Relaxed structures from a DFT study of Rh substituting for Al at the asymmetric 52.2° grain boundary (3 -4 0)/(2 -11 10) (Σ75) in CsCl-type RhAl

They can include metastable forms and reference structures, such as a clean host or a free molecule. Learned potentials proposed many of the starting structures, and made any amorphous part.

A form of the boundary (Al141Rh173), relaxed in r2SCAN:
314
Lattice="8.9356 0 0.0003 -2.9785 14.8927 -0.0033 -5.8773 5.9936 31.8867" pbc="T T T"
Rh 0 0 0
Rh -0.005 14.887 -0.006
Rh 2.985 14.891 0.004
Al -1.473 12.813 0.294
Al 1.515 12.813 0.292
Al 4.496 12.816 0.304
Rh 0.027 10.711 0.572
Rh 3.01 10.729 0.576
Rh 5.98 10.719 0.57
Al -1.493 8.626 0.942
Al 4.46 8.63 0.939
Al 1.508 8.624 0.974
Rh -0.015 6.548 1.197
Rh 2.955 6.547 1.174
Rh 5.935 6.555 1.151
Al 1.449 4.482 1.509
Al 4.424 4.481 1.471
Al 7.43 4.481 1.505
Rh -0.018 2.37 1.769
Rh 2.941 2.365 1.756
Rh 5.95 2.366 1.764
Al -1.475 15.174 2.126
Al 1.507 15.168 2.101
Al 4.483 15.183 2.141
Rh -2.942 13.103 2.339
Rh 0.04 13.1 2.314
Rh 3.021 13.113 2.342
Al -1.443 10.989 2.619
Al 1.556 10.977 2.643
Al 4.503 10.981 2.653
Rh -0.02 8.915 3.022
Rh 2.983 8.938 3.018
Rh 5.953 8.945 2.989
Al -1.591 6.874 3.296
Al 4.452 6.883 3.279
Al 1.444 6.881 3.44
Rh 2.929 4.765 3.51
Rh 5.888 4.77 3.488
Rh -0.059 4.755 3.57
Al 4.42 2.634 3.735
Al 7.467 2.643 3.883
Al 1.395 2.692 3.887
Rh 0.039 15.433 4.138
Rh -2.94 15.469 4.17
Rh 3.001 15.457 4.198
Al -1.36 13.357 4.483
Al 1.577 13.385 4.467
Al 4.552 13.402 4.475
Rh -2.871 11.306 4.611
Rh 0.094 11.308 4.552
Rh 3.075 11.329 4.617
Rh 3.092 7.192 5.31
Rh -0.295 7.064 5.367
Rh 5.798 7.216 5.409
Al -1.558 9.232 5.395
Rh 1.42 9.138 5.512
Al -1.683 4.996 5.561
Rh 2.978 2.828 5.708
Rh 5.805 2.937 5.703
Al 4.267 5.047 5.696
Rh 1.55 5.16 5.831
Rh -0.081 2.82 6.029
Rh 4.184 9.437 6.124
Rh 3.122 13.461 6.54
Rh 0.239 13.584 6.51
Rh -2.741 13.777 6.456
Al 4.413 15.624 6.496
Al -1.067 15.713 6.542
Al 1.614 11.265 6.632
Al 5.001 11.722 6.722
Rh -1.199 11.342 6.816
Rh 1.746 15.815 7.13
Al 0.863 7.191 7.535
Rh -0.48 5.203 7.63
Rh 5.767 5.434 7.587
Al 6.865 3.095 7.785
Al 1.567 3.746 7.781
Rh 4.078 3.472 7.884
Rh 3.093 6.125 7.969
Rh -1.722 7.687 7.959
Al 4.688 8.075 8.038
Rh 2.175 9.041 8.238
Al -0.349 9.689 8.322
Rh 3.419 11.291 8.396
Rh -2.603 15.745 8.411
Rh -2.974 10.297 8.539
Al -1.614 12.828 8.705
Rh 0.794 11.913 8.806
Rh 4.917 13.404 8.927
Al 2.334 13.917 8.875
Rh -0.056 14.716 9.164
Rh 3.879 15.948 9.342
Rh -0.375 3.19 9.44
Al 1.542 16.642 9.504
Rh 2.118 2.43 9.719
Rh 5.95 3.905 9.913
Al 3.517 4.595 9.934
Al -1.417 5.925 9.853
Rh 1.118 5.321 9.97
Rh 5.044 6.643 10.116
Al 2.574 7.374 10.103
Rh 0.093 8.056 10.243
Al -2.406 8.695 10.29
Rh 4.003 9.436 10.456
Al 1.544 10.16 10.483
Al -3.51 11.562 10.627
Rh -1.011 10.831 10.678
Rh 2.95 12.261 10.89
Al 0.456 12.971 10.989
Rh -2 13.624 11.105
Al -4.449 14.325 11.181
Rh 1.993 14.99 11.362
Al -0.479 15.653 11.454
Rh -2.934 16.366 11.503
Al 6.54 2.182 11.58
Rh 4.026 2.884 11.817
Al 1.513 3.598 11.787
Rh -0.933 4.306 11.909
Al 5.52 5.007 12.043
Al 0.552 6.382 12.145
Rh 3.048 5.707 12.151
Rh -1.919 7.084 12.255
Al 4.521 7.787 12.318
Rh 2.023 8.465 12.461
Al -0.455 9.163 12.491
Rh -2.949 9.852 12.65
Al 3.504 10.54 12.699
Rh 1.01 11.231 12.867
Al -1.482 11.929 12.909
Rh -3.958 12.609 13.066
Al 2.505 13.296 13.168
Rh 0.016 13.994 13.313
Al -2.468 14.705 13.358
Rh -4.945 15.387 13.499
Al 1.525 16.083 13.601
Al -0.449 2.583 13.724
Rh -0.958 16.786 13.715
Rh 6.014 3.288 13.9
Al 3.522 3.995 13.989
Rh 1.05 4.69 14.078
Al -1.43 5.386 14.136
Rh 5.023 6.098 14.277
Al 2.526 6.793 14.364
Rh 0.048 7.479 14.442
Al -2.435 8.178 14.519
Rh 4.012 8.863 14.644
Al 1.528 9.553 14.735
Rh -0.956 10.245 14.84
Al -3.439 10.932 14.932
Rh 3.012 11.618 15.058
Al 0.53 12.305 15.159
Rh -1.958 13.004 15.249
Al -4.437 13.692 15.344
Rh 2.01 14.39 15.471
Al -0.467 15.092 15.567
Rh -2.952 15.787 15.646
Al -5.429 16.486 15.752
Rh 1.027 17.191 15.864
Al -1.449 17.886 15.941
Rh -0.946 3.689 16.024
Al 5.51 4.393 16.136
Rh 3.033 5.092 16.242
Al 0.548 5.787 16.321
Rh -1.929 6.49 16.417
Al 4.518 7.188 16.544
Rh 2.039 7.875 16.639
Al -0.449 8.574 16.729
Rh -2.931 9.261 16.83
Al 3.52 9.948 16.956
Rh 1.037 10.634 17.048
Al -1.447 11.326 17.152
Rh -3.931 12.017 17.244
Al 2.516 12.702 17.369
Rh 0.033 13.401 17.446
Al -2.445 14.086 17.524
Rh -4.942 14.781 17.611
Al 1.511 15.493 17.751
Rh -0.969 16.19 17.81
Al -3.441 16.885 17.899
Rh -5.933 17.591 17.988
Rh 1.039 4.093 18.173
Al 0.53 18.296 18.164
Al -1.444 4.796 18.287
Rh 5.026 5.492 18.388
Al 2.549 6.175 18.53
Rh 0.065 6.886 18.575
Al -2.424 7.583 18.72
Rh 4.04 8.27 18.822
Al 1.563 8.95 18.979
Rh -0.929 9.648 19.021
Al -3.423 10.34 19.189
Rh 3.03 11.028 19.238
Al 0.536 11.716 19.397
Rh -1.942 12.415 19.427
Al -4.44 13.092 19.57
Rh 2 13.795 19.633
Al -0.471 14.498 19.743
Rh -2.967 15.172 19.736
Al -5.439 15.873 19.845
Rh 1.014 16.574 19.979
Al -1.432 17.281 20.1
Rh -3.945 17.995 20.07
Al -6.459 18.698 20.308
Rh 3.015 4.514 20.384
Al 0.56 5.226 20.434
Rh -1.912 5.889 20.526
Al 4.53 6.554 20.707
Rh 2.081 7.256 20.783
Al -0.375 7.908 20.899
Rh -2.869 8.619 20.998
Rh 1.092 10.049 21.209
Al 3.591 9.317 21.261
Al -1.463 10.72 21.405
Rh -3.922 11.443 21.432
Al 2.487 12.185 21.597
Rh -0.012 12.824 21.645
Al -2.493 13.505 21.785
Rh -4.963 14.236 21.772
Rh -1.037 15.558 21.918
Al 1.499 14.954 22.035
Al -3.436 16.285 21.954
Rh -5.869 16.975 21.975
Rh -2.037 18.449 22.169
Al -1.461 4.237 22.384
Rh 0.456 17.689 22.447
Rh -3.798 4.932 22.546
Rh 0.137 6.163 22.724
Al -2.253 6.963 23.013
Rh -4.836 7.476 22.961
Rh -0.713 8.966 23.081
Al 1.695 8.051 23.183
Rh 3.055 10.583 23.349
Rh 2.684 5.135 23.477
Rh -3.338 9.588 23.492
Al 0.43 11.19 23.566
Rh -2.094 11.839 23.65
Al -4.607 12.804 23.85
Rh 1.803 13.192 23.929
Rh -3.012 14.755 23.919
Rh -3.997 17.407 24.004
Al -1.486 17.134 24.107
Al -6.784 17.785 24.103
Rh -5.686 15.446 24.301
Rh 0.561 15.677 24.257
Al -0.782 13.688 24.353
Rh -1.665 5.064 24.758
Rh 1.28 9.538 25.072
Al -4.92 9.158 25.166
Al 1.148 5.166 25.346
Rh -3.041 7.418 25.348
Al -1.533 9.615 25.255
Al -4.332 5.256 25.392
Rh 2.822 7.103 25.432
Rh -0.158 7.296 25.378
Rh -4.103 11.442 25.764
Rh 0.162 18.06 25.858
Rh -1.469 15.72 26.057
Al -4.186 15.832 26.192
Rh -5.724 17.942 26.185
Rh -2.897 18.052 26.18
Al 1.764 15.884 26.327
Rh -1.339 11.742 26.376
Al 1.639 11.648 26.493
Rh -5.717 13.663 26.478
Rh 0.376 13.815 26.521
Rh -3.011 13.687 26.578
Rh -2.994 9.55 27.271
Rh -0.013 9.571 27.336
Rh 2.952 9.573 27.277
Al -4.471 7.477 27.413
Al -1.496 7.494 27.421
Al 1.441 7.522 27.405
Rh -2.92 5.423 27.69
Rh 0.042 5.446 27.749
Rh 3.021 5.411 27.718
Al -7.386 18.236 28.005
Al -1.314 18.187 28.001
Al -4.339 18.245 28.153
Rh 0.14 16.124 28.318
Al -1.363 13.999 28.448
Rh -5.807 16.109 28.4
Rh -2.848 16.115 28.378
Al -4.371 13.997 28.609
Al 1.672 14.005 28.592
Rh -5.872 11.934 28.899
Rh -2.902 11.942 28.87
Rh 0.101 11.964 28.865
Al -4.422 9.899 29.235
Al -1.475 9.903 29.245
Al 1.524 9.891 29.269
Rh -2.94 7.767 29.545
Rh 3.023 7.776 29.549
Rh 0.041 7.779 29.574
Al -4.402 5.696 29.747
Al -1.426 5.712 29.786
Al 1.556 5.705 29.762
Rh -5.869 18.513 30.124
Rh -2.86 18.514 30.132
Rh 0.099 18.509 30.119
Al -7.349 16.399 30.383
Al -4.343 16.399 30.417
Al -1.368 16.397 30.378
Rh -5.854 14.324 30.736
Rh -2.874 14.333 30.714
Rh 0.096 14.332 30.691
Al -4.379 12.249 30.948
Al -1.427 12.256 30.914
Al 1.574 12.253 30.946
Rh -5.899 10.161 31.317
Rh -2.929 10.151 31.312
Rh 0.054 10.168 31.316
Al -4.415 8.063 31.584
Al -1.434 8.066 31.596
Al 1.554 8.067 31.594

A form of the boundary (Al141Rh173), relaxed in r2SCAN:
314
Lattice="8.9356 0 -0.001 -2.9785 14.8927 0.009 -5.7664 5.8801 31.8413" pbc="T T T"
Rh 0 0 0
Rh 2.984 14.89 0.006
Al -1.471 12.808 0.297
Al 1.515 12.804 0.295
Al 4.496 12.809 0.309
Rh 0.03 10.708 0.571
Rh 3.008 10.716 0.586
Rh 5.981 10.711 0.58
Al -1.495 8.624 0.944
Al 1.506 8.621 0.979
Al 4.468 8.626 0.956
Rh -0.013 6.548 1.195
Rh 2.955 6.552 1.177
Rh 5.934 6.559 1.159
Al 1.452 4.49 1.496
Al 4.424 4.492 1.483
Al 7.426 4.485 1.498
Rh 2.939 2.375 1.746
Rh -0.02 2.379 1.758
Rh 5.948 2.368 1.755
Al -1.474 15.175 2.111
Al 1.508 15.164 2.09
Al 4.476 15.18 2.127
Rh -2.94 13.102 2.334
Rh 0.039 13.09 2.316
Rh 3.018 13.099 2.343
Al -1.442 10.977 2.623
Al 1.552 10.968 2.665
Al 4.505 10.971 2.657
Rh -0.014 8.922 3.004
Rh 2.982 8.928 3.045
Rh 5.956 8.939 3.023
Al -1.567 6.871 3.293
Al 4.433 6.88 3.307
Rh 2.906 4.778 3.517
Rh 5.907 4.766 3.491
Al 1.444 6.895 3.479
Rh -0.052 4.765 3.563
Al 4.415 2.644 3.716
Al 7.465 2.643 3.86
Al 1.393 2.69 3.87
Rh 0.04 15.438 4.108
Rh -2.945 15.464 4.14
Rh 2.991 15.45 4.181
Al -1.354 13.373 4.474
Al 1.572 13.361 4.456
Al 4.533 13.39 4.454
Rh -2.865 11.335 4.604
Rh 0.072 11.296 4.579
Rh 3.091 11.297 4.635
Rh 5.838 7.095 5.362
Rh -0.306 7.175 5.384
Rh 3.066 7.176 5.398
Rh 1.421 9.153 5.486
Al -1.564 4.99 5.609
Rh 2.973 2.83 5.693
Rh 5.805 2.95 5.663
Al 4.251 5.022 5.658
Al -1.783 9.238 5.78
Rh 1.424 5.153 5.864
Rh 4.455 9.386 5.943
Rh -0.089 2.75 6.013
Rh -2.786 13.784 6.417
Al -1.137 15.725 6.439
Rh 3.11 13.424 6.532
Rh 0.245 13.655 6.488
Al 4.394 15.583 6.458
Al 1.588 11.272 6.629
Al 4.99 11.701 6.74
Rh -1.25 11.496 6.828
Rh 1.829 15.798 7.129
Rh 5.754 5.359 7.529
Al 6.823 2.938 7.747
Al 1.63 3.682 7.733
Al 0.841 7.019 7.652
Al 4.816 7.87 7.844
Rh 4.131 3.385 7.878
Rh -0.557 4.889 7.851
Rh 3.111 5.978 7.939
Rh 2.513 8.815 7.945
Rh -0.063 9.51 7.869
Rh -1.689 7.48 8.056
Rh -2.924 10.132 8.41
Rh 3.36 11.21 8.362
Rh -2.559 15.718 8.396
Rh 0.682 11.997 8.733
Al -1.654 12.993 8.664
Rh 4.875 13.361 8.909
Al 2.343 13.874 8.869
Rh -0.001 14.75 9.17
Rh 3.941 15.933 9.357
Al 1.603 16.62 9.52
Rh 2.149 2.441 9.717
Al -0.301 3.086 9.653
Rh 6.114 3.863 9.866
Al 3.608 4.542 9.921
Rh 1.17 5.228 9.981
Al -1.353 5.921 9.982
Al 2.619 7.318 10.03
Rh 5.11 6.586 10.081
Rh 0.13 7.986 10.215
Al 1.569 10.081 10.173
Al -2.346 8.666 10.267
Rh 4.053 9.366 10.382
Al -3.454 11.486 10.524
Rh -0.968 10.779 10.589
Rh 2.991 12.199 10.854
Al 0.502 12.928 10.962
Rh -1.965 13.595 11.078
Al -4.41 14.257 11.176
Rh 2.046 14.949 11.349
Al -0.438 15.622 11.44
Rh -2.9 16.324 11.5
Al 3.591 17.025 11.604
Rh 4.104 2.857 11.793
Al 1.6 3.558 11.819
Rh -0.863 4.252 11.932
Al 5.581 4.968 12.018
Rh 3.106 5.664 12.122
Al 0.615 6.359 12.127
Rh -1.87 7.037 12.265
Al 4.566 7.748 12.276
Rh 2.074 8.429 12.403
Al -0.398 9.138 12.428
Rh -2.901 9.802 12.611
Al 3.551 10.481 12.632
Rh 1.061 11.181 12.812
Al -1.427 11.863 12.84
Rh -3.906 12.549 13.034
Al 2.557 13.233 13.132
Rh 0.064 13.944 13.282
Al -2.414 14.64 13.345
Rh -4.886 15.333 13.483
Al 1.579 16.034 13.581
Rh -0.901 16.74 13.689
Al -3.371 17.423 13.733
Rh 6.071 3.249 13.889
Al 3.579 3.963 13.972
Rh 1.103 4.656 14.064
Al -1.381 5.356 14.144
Rh 5.073 6.061 14.257
Al 2.575 6.771 14.326
Rh 0.098 7.447 14.423
Al -2.388 8.148 14.507
Rh 4.063 8.825 14.61
Al 1.579 9.513 14.692
Rh -0.904 10.201 14.809
Al -3.385 10.884 14.904
Rh 3.066 11.567 15.024
Al 0.585 12.245 15.116
Rh -1.902 12.947 15.222
Al -4.378 13.631 15.319
Rh 2.066 14.335 15.433
Al -0.412 15.031 15.538
Rh -2.894 15.733 15.625
Al -5.372 16.433 15.727
Rh 1.078 17.144 15.831
Al 1.583 2.949 15.919
Rh -0.891 3.647 16.008
Al 5.559 4.358 16.112
Rh 3.081 5.059 16.213
Al 0.599 5.76 16.301
Rh -1.879 6.457 16.406
Al 4.566 7.161 16.519
Rh 2.09 7.845 16.616
Al -0.398 8.547 16.723
Rh -2.878 9.224 16.815
Al 3.572 9.908 16.934
Rh 1.091 10.59 17.03
Al -1.391 11.278 17.146
Rh -3.876 11.967 17.228
Al 2.575 12.644 17.332
Rh 0.089 13.345 17.415
Al -2.387 14.02 17.512
Rh -4.885 14.73 17.582
Al 1.568 15.436 17.694
Rh -0.916 16.135 17.774
Al -3.392 16.829 17.866
Rh -5.884 17.543 17.949
Al 3.559 3.368 18.105
Rh 1.089 4.051 18.149
Al -1.392 4.757 18.258
Rh 5.074 5.458 18.355
Al 2.601 6.152 18.493
Rh 0.124 6.847 18.556
Al -2.37 7.559 18.706
Rh 4.093 8.242 18.804
Al 1.614 8.928 18.998
Rh -0.874 9.611 19.026
Al -3.364 10.31 19.207
Rh 3.088 10.99 19.227
Al 0.585 11.653 19.41
Rh -1.887 12.362 19.435
Al -4.378 13.044 19.562
Rh 2.057 13.754 19.573
Al -0.427 14.433 19.711
Rh -2.919 15.128 19.717
Al -5.394 15.823 19.82
Rh 1.05 16.539 19.906
Al -1.413 17.234 20.019
Rh -3.917 17.934 20.045
Al -3.403 3.767 20.234
Rh 3.087 4.468 20.338
Al 0.625 5.17 20.398
Rh -1.859 5.842 20.489
Al 4.597 6.534 20.663
Rh 2.152 7.196 20.761
Al -0.314 7.863 20.876
Rh -2.804 8.593 20.984
Rh 1.155 10.013 21.25
Al 3.641 9.306 21.315
Rh -3.866 11.426 21.456
Al 2.533 12.126 21.571
Rh 0.058 12.805 21.623
Al -1.382 10.71 21.665
Al -2.432 13.473 21.808
Rh -4.922 14.205 21.757
Al 1.54 14.87 21.857
Rh -0.983 15.563 21.857
Al -3.421 16.249 21.917
Rh -5.927 16.928 21.972
Rh -1.961 18.35 22.121
Al 0.489 17.706 22.185
Al -1.416 4.172 22.318
Rh -3.754 4.859 22.481
Rh 0.189 6.041 22.668
Rh -4.688 7.431 22.929
Al -2.156 6.917 22.97
Rh -0.494 8.795 23.106
Al 1.842 7.799 23.174
Rh 2.746 5.074 23.442
Rh 3.111 10.659 23.429
Rh -3.173 9.582 23.476
Rh 1.876 13.311 23.782
Rh -2.326 11.976 23.893
Rh -2.924 14.814 23.899
Rh 0.25 11.281 23.97
Al -4.629 12.921 23.994
Rh 0.744 15.903 23.987
Rh -3.944 17.407 23.96
Al -1.443 17.109 24.105
Al -6.635 17.853 24.091
Al -0.654 13.772 24.187
Rh -5.567 15.432 24.309
Rh -1.642 4.993 24.709
Rh 1.438 9.295 25.01
Al -4.803 9.09 25.098
Al -1.401 9.52 25.21
Rh -2.922 7.367 25.306
Al 1.324 5.067 25.399
Al -4.207 5.208 25.38
Rh 2.973 7.007 25.421
Rh -0.058 7.136 25.351
Rh 0.276 18.041 25.826
Rh -4.268 11.405 25.895
Rh -1.237 15.639 25.974
Al 1.97 11.553 26.058
Rh -2.785 17.961 26.145
Al -4.064 15.769 26.181
Al 1.751 15.802 26.229
Rh -5.617 17.842 26.175
Rh -1.234 11.638 26.352
Rh -2.878 13.615 26.441
Rh 0.493 13.617 26.454
Rh -5.651 13.696 26.476
Rh -2.904 9.495 27.203
Rh 3.052 9.456 27.234
Rh 0.115 9.495 27.259
Al -4.346 7.401 27.384
Al -1.385 7.43 27.382
Al 1.542 7.419 27.364
Rh -2.804 5.341 27.657
Rh 3.133 5.327 27.699
Rh 0.147 5.354 27.73
Al -7.278 18.148 27.978
Al -1.206 18.101 27.968
Al -4.228 18.148 28.122
Rh -5.72 16.025 28.348
Rh -2.719 16.013 28.321
Rh 0.239 16.026 28.275
Al -1.257 13.896 28.359
Al -4.245 13.912 28.532
Al 1.754 13.92 28.545
Rh -5.769 11.853 28.815
Rh -2.795 11.863 28.793
Rh 0.201 11.87 28.834
Al -4.318 9.82 29.181
Al -1.365 9.823 29.173
Al 1.629 9.814 29.215
Rh -2.83 7.693 29.496
Rh 0.148 7.701 29.522
Rh 3.127 7.69 29.504
Al -4.289 5.611 29.712
Al -1.321 5.627 29.749
Al 1.662 5.617 29.727
Rh -5.76 18.424 30.084
Rh -2.752 18.416 30.093
Rh 0.207 18.413 30.08
Al -7.239 16.306 30.341
Al -1.265 16.301 30.343
Al -4.237 16.299 30.356
Rh 0.2 14.243 30.643
Rh -5.747 14.233 30.679
Rh -2.768 14.24 30.661
Al -4.28 12.165 30.882
Al -1.318 12.17 30.86
Al 1.682 12.168 30.894
Rh -5.794 10.081 31.258
Rh -2.821 10.076 31.253
Rh 0.157 10.083 31.268
Al -4.309 7.983 31.53
Al -1.328 7.987 31.543
Al 1.658 7.984 31.541
Rh -2.797 5.902 31.833
